Relaxed crystal structures

La4As2O4S5 (P1), relaxed in r2SCAN+rVV10:
{"group": "P1", "cell": {"a": 4.131, "b": 8.42, "c": 9.187, "alpha": 102.37, "beta": 103.19, "gamma": 90.09}, "sites": [["La", "1a", 0, 0, 0], ["La", "1a", 0.0087, 0.5095, 1.0101], ["La", "1a", 0.3711, 0.1997, 0.737], ["La", "1a", 0.3678, 0.6798, 0.7287], ["As", "1a", 0.7935, 0.8392, 0.389], ["As", "1a", 0.9909, 0.3462, 0.3682], ["O", "1a", 0.4443, 0.4754, 0.8698], ["O", "1a", 0.4264, 0.9646, 0.8433], ["O", "1a", 0.9428, 0.2193, 0.8674], ["O", "1a", 0.9351, 0.7226, 0.8572], ["S", "1a", 0.1635, 0.0376, 0.3953], ["S", "1a", 0.5734, 0.2874, 0.1563], ["S", "1a", 0.5652, 0.789, 0.1379], ["S", "1a", 0.7803, 0.399, 0.5766], ["S", "1a", 1.1546, 0.624, 0.373]]}

Na2LaSbS4 (C2), relaxed in r2SCAN+rVV10:
{"group": "C2", "cell": {"a": 8.152, "b": 8.157, "c": 7.068, "beta": 125.02}, "sites": [["Na", "2a", 0, 0, 0], ["Na", "2b", 0, 0.754, 0.5], ["La", "2a", 0, 0.503, 0], ["Sb", "2b", 0, 0.2265, 0.5], ["S", "4c", 0.2292, 0.0275, 0.5025], ["S", "4c", 0.2403, 0.2487, 0.9811]]}

Tl2LaSbS4 (C2), relaxed in r2SCAN+rVV10:
{"group": "C2", "cell": {"a": 14.823, "b": 4.186, "c": 7.19, "beta": 99.38}, "sites": [["Tl", "4c", 0.2489, 0, 0.7478], ["La", "2a", 0, 0.998, 0], ["Sb", "2b", 0, 0.559, 0.5], ["S", "4c", 0.104, 0.5035, 0.8574], ["S", "4c", 0.1037, 0.9731, 0.3767]]}

Tl2LaSbS4 (P1), no spin, relaxed in r2SCAN+rVV10:
{"group": "P1", "cell": {"a": 5.923, "b": 6.121, "c": 6.391, "alpha": 74.77, "beta": 71.63, "gamma": 94.01}, "sites": [["Sb", "1a", 0.025, 0.025, 0.03], ["La", "1a", 0.7767, 0.3081, 0.5531], ["Tl", "1a", 0.4806, 0.524, 0.0159], ["Tl", "1a", 0.2888, 0.813, 0.5661], ["S", "1a", 0.4454, 0.0133, 1.0098], ["S", "1a", 0.9582, 0.4089, 0.0622], ["S", "1a", 0.8338, 0.8355, 0.4515], ["S", "1a", 0.2982, 0.3497, 0.4986]]}

K2LaSbS4 (C2), no spin, relaxed in r2SCAN+rVV10:
{"group": "C2", "cell": {"a": 8.615, "b": 8.447, "c": 7.257, "beta": 123.48}, "sites": [["K", "2a", 0, 0, 0], ["K", "2b", 0, 0.7557, 0.5], ["La", "2a", 0, 0.4913, 0], ["Sb", "2b", 0, 0.2745, 0.5], ["S", "4c", 0.2001, 0.4655, 0.4706], ["S", "4c", 0.2333, 0.2503, 0.9611]]}

Tl3LaS3 (R-3), relaxed in r2SCAN+rVV10:
{"group": "R-3", "cell": {"a": 7.218, "c": 28.761}, "sites": [["La", "6c", 0, 0, 0.3337], ["S", "18f", 0.364, 0.0019, 0.0598], ["Tl", "18f", 0.6861, -0.0022, 0.117]]}

Tl3LaS3 (P21/m), relaxed in r2SCAN+rVV10:
{"group": "P2_1/m", "cell": {"a": 8.632, "b": 4.233, "c": 11.972, "beta": 99.26}, "sites": [["Tl", "2e", 0.1006, 0.25, 0.3531], ["Tl", "2e", 0.1905, 0.25, 0.8531], ["Tl", "2e", 0.6684, 0.25, 0.8878], ["La", "2e", 0.6115, 0.25, 0.3814], ["S", "2e", 0.1627, 0.25, 0.6036], ["S", "2e", 0.5722, 0.25, 0.1412], ["S", "2e", 0.619, 0.25, 0.6237]]}

RbTl2LaS3 (P21/m), relaxed in r2SCAN+rVV10:
{"group": "P2_1/m", "cell": {"a": 8.921, "b": 4.244, "c": 11.98, "beta": 90.2}, "sites": [["Rb", "2e", 0.1177, 0.25, 0.3566], ["Tl", "2e", 0.1913, 0.25, 0.8848], ["Tl", "2e", 0.6452, 0.25, 0.8757], ["La", "2e", 0.617, 0.25, 0.3711], ["S", "2e", 0.1653, 0.25, 0.6461], ["S", "2e", 0.5784, 0.25, 0.1329], ["S", "2e", 0.6029, 0.25, 0.6125]]}

RbTl2LaSeS2 (P21/m), relaxed in r2SCAN+rVV10:
{"group": "P2_1/m", "cell": {"a": 8.877, "b": 4.277, "c": 12.22, "beta": 88.33}, "sites": [["Rb", "2e", 0.1232, 0.25, 0.3604], ["Tl", "2e", 0.1661, 0.25, 0.8803], ["Tl", "2e", 0.6464, 0.25, 0.8698], ["La", "2e", 0.6226, 0.25, 0.3743], ["S", "2e", 0.1598, 0.25, 0.6442], ["Se", "2e", 0.5898, 0.25, 0.1297], ["S", "2e", 0.5981, 0.25, 0.6097]]}

CsTl2LaSeS2 (P21/m), relaxed in r2SCAN+rVV10:
{"group": "P2_1/m", "cell": {"a": 9.322, "b": 4.289, "c": 12.209, "beta": 92.23}, "sites": [["Cs", "2e", 0.1121, 0.25, 0.3406], ["Tl", "2e", 0.1942, 0.25, 0.8679], ["Tl", "2e", 0.6446, 0.25, 0.8753], ["La", "2e", 0.6143, 0.25, 0.3801], ["S", "2e", 0.18, 0.25, 0.6327], ["Se", "2e", 0.5788, 0.25, 0.1331], ["S", "2e", 0.5961, 0.25, 0.6144]]}

KTl2LaS3 (P21/m), relaxed in r2SCAN+rVV10:
{"group": "P2_1/m", "cell": {"a": 8.55, "b": 4.22, "c": 11.997, "beta": 88.81}, "sites": [["K", "2e", 0.1214, 0.25, 0.3714], ["Tl", "2e", 0.1724, 0.25, 0.8893], ["Tl", "2e", 0.6514, 0.25, 0.8735], ["La", "2e", 0.6221, 0.25, 0.3683], ["S", "2e", 0.149, 0.25, 0.6495], ["S", "2e", 0.5844, 0.25, 0.132], ["S", "2e", 0.6082, 0.25, 0.6105]]}

NaTl2LaS3 (P21/m), relaxed in r2SCAN+rVV10:
{"group": "P2_1/m", "cell": {"a": 7.946, "b": 4.129, "c": 12.045, "beta": 89.32}, "sites": [["Na", "2e", 0.123, 0.25, 0.3973], ["Tl", "2e", 0.1448, 0.25, 0.8865], ["Tl", "2e", 0.6655, 0.25, 0.8715], ["La", "2e", 0.6294, 0.25, 0.3678], ["S", "2e", 0.1195, 0.25, 0.6431], ["S", "2e", 0.5934, 0.25, 0.1337], ["S", "2e", 0.6237, 0.25, 0.6104]]}

K2Tl4La2SeS5 (Pm), no spin, relaxed in r2SCAN+rVV10:
{"group": "Pm", "cell": {"a": 8.535, "b": 4.236, "c": 12.119, "beta": 88.03}, "sites": [["K", "1a", 0.124, 0, 0.377], ["K", "1b", 0.8767, 0.5, 0.631], ["Tl", "1a", 0.1727, 0, 0.8908], ["Tl", "1b", 0.8503, 0.5, 0.1173], ["Tl", "1a", 0.6523, 0, 0.8691], ["Tl", "1b", 0.3462, 0.5, 0.1286], ["La", "1a", 0.6248, 0, 0.3737], ["La", "1b", 0.3753, 0.5, 0.6336], ["S", "1a", 0.1471, 0, 0.6526], ["S", "1b", 0.8538, 0.5, 0.356], ["Se", "1a", 0.5929, 0, 0.1285], ["S", "1b", 0.4145, 0.5, 0.8673], ["S", "1a", 0.6061, 0, 0.6111], ["S", "1b", 0.3939, 0.5, 0.3928]]}

K4Tl8La4SeS11 (Pm), relaxed in r2SCAN+rVV10:
{"group": "Pm", "cell": {"a": 8.528, "b": 8.45, "c": 12.041, "beta": 88.23}, "sites": [["K", "1a", 0.1238, 0, 0.3732], ["K", "1b", 0.1227, 0.5, 0.3742], ["K", "2c", 0.8776, 0.2499, 0.6293], ["Tl", "1a", 0.1727, 0, 0.8921], ["Tl", "1b", 0.1696, 0.5, 0.8895], ["Tl", "2c", 0.8396, 0.2558, 0.1127], ["Tl", "1a", 0.6537, 0, 0.8688], ["Tl", "1b", 0.6511, 0.5, 0.8729], ["Tl", "2c", 0.3471, 0.2615, 0.1276], ["La", "1a", 0.6241, 0, 0.3716], ["La", "1b", 0.6238, 0.5, 0.3696], ["La", "2c", 0.3763, 0.2504, 0.633], ["S", "1a", 0.1478, 0, 0.6525], ["S", "1b", 0.1471, 0.5, 0.6504], ["S", "2c", 0.8532, 0.2499, 0.3523], ["Se", "1a", 0.5849, 0, 0.1266], ["S", "1b", 0.5922, 0.5, 0.1332], ["S", "2c", 0.4146, 0.251, 0.8681], ["S", "1a", 0.6069, 0, 0.6103], ["S", "1b", 0.6077, 0.5, 0.6109], ["S", "2c", 0.393, 0.2503, 0.3912]]}
